Relaxed structures: In0.6875Ga0.3125Sb/InSb on In0.625Al0.375Sb(001)

Each layer is strained to the substrate's lattice, and an alloy is one quasirandom cell.

A superlattice of the two layers (Ga6In42Sb48), relaxed in r2SCAN:
96
Lattice="9.0382 0 0 0 9.0382 0 0 0 39.2307" pbc="T T T"
Ga 4.516 0.006 0.748
In 0.006 4.515 0.721
In 4.514 4.515 0.716
In 0.006 0.006 0.792
Sb 2.377 0.005 2.343
Sb 6.664 0.016 2.325
Sb 2.262 4.517 2.373
Sb 6.777 4.503 2.354
In 2.305 2.263 4.03
In 6.735 2.262 4.03
In 2.306 6.778 4.019
In 6.737 6.776 3.969
Sb 0 2.251 5.635
Sb 9.017 6.789 5.587
Sb 4.547 6.682 5.712
Sb 4.52 2.365 5.76
Ga 4.542 4.546 7.299
In 9.017 4.541 7.274
In 4.54 9.023 7.27
In 9.011 9.018 7.269
Sb 2.358 4.613 8.819
Sb 6.68 4.521 8.901
Sb 2.258 8.945 8.876
Sb 6.773 0.002 8.958
In 2.29 2.268 10.392
Ga 6.736 2.264 10.395
Ga 2.296 6.774 10.386
Ga 6.746 6.777 10.39
Sb 0.002 6.752 11.791
Sb 8.938 2.284 11.875
Sb 4.522 6.854 11.908
Sb 4.608 2.176 11.992
In 4.54 4.538 13.527
In 9.015 4.543 13.52
Ga 4.544 9.011 13.494
In 9.021 9.013 13.466
Sb 2.35 9.035 15.02
Sb 2.257 4.517 15.144
Sb 6.694 9.008 15.068
Sb 6.779 4.54 15.195
In 2.28 2.222 16.751
In 6.759 2.22 16.762
In 2.28 6.811 16.751
In 6.76 6.811 16.816
Sb 0.004 2.227 18.399
Sb 4.516 2.252 18.443
Sb 0.018 6.807 18.419
Sb 4.502 6.784 18.463
In 0.006 4.512 20.043
In 0.007 0.004 20.106
In 4.514 0.004 20.116
In 4.513 4.512 20.103
Sb 2.243 4.514 21.746
Sb 6.795 4.517 21.733
Sb 2.257 0.004 21.773
Sb 6.782 0.001 21.759
In 2.255 2.266 23.424
In 6.784 2.265 23.412
In 2.255 6.771 23.415
In 6.784 6.772 23.409
Sb 4.522 2.262 25.074
Sb 9.035 2.26 25.083
Sb 4.521 6.776 25.07
Sb 9.036 6.778 25.079
In 4.521 4.52 26.735
In 9.037 4.52 26.739
In 4.521 9.037 26.736
In 9.037 9.037 26.743
Sb 2.26 0 28.403
Sb 6.779 0 28.405
Sb 2.26 4.519 28.394
Sb 6.778 4.519 28.396
In 2.257 2.266 30.061
In 6.782 2.265 30.062
In 2.257 6.773 30.061
In 6.782 6.773 30.062
Sb 0 2.277 31.731
Sb 4.519 2.268 31.717
Sb 0 6.762 31.729
Sb 4.52 6.771 31.715
In -0.001 -0.001 33.363
In 4.52 -0.001 33.361
In 0 4.521 33.428
In 4.521 4.521 33.388
Sb 6.777 -0.001 35.017
Sb 2.261 9.036 35.013
Sb 2.281 4.522 35.077
Sb 6.758 4.521 35.08
In 2.282 2.231 36.701
In 6.757 2.232 36.709
In 2.282 6.808 36.71
In 6.757 6.808 36.713
Sb 0.005 2.24 38.327
Sb 0.002 6.799 38.338
Sb 4.515 2.155 38.405
Sb 4.518 6.884 38.416
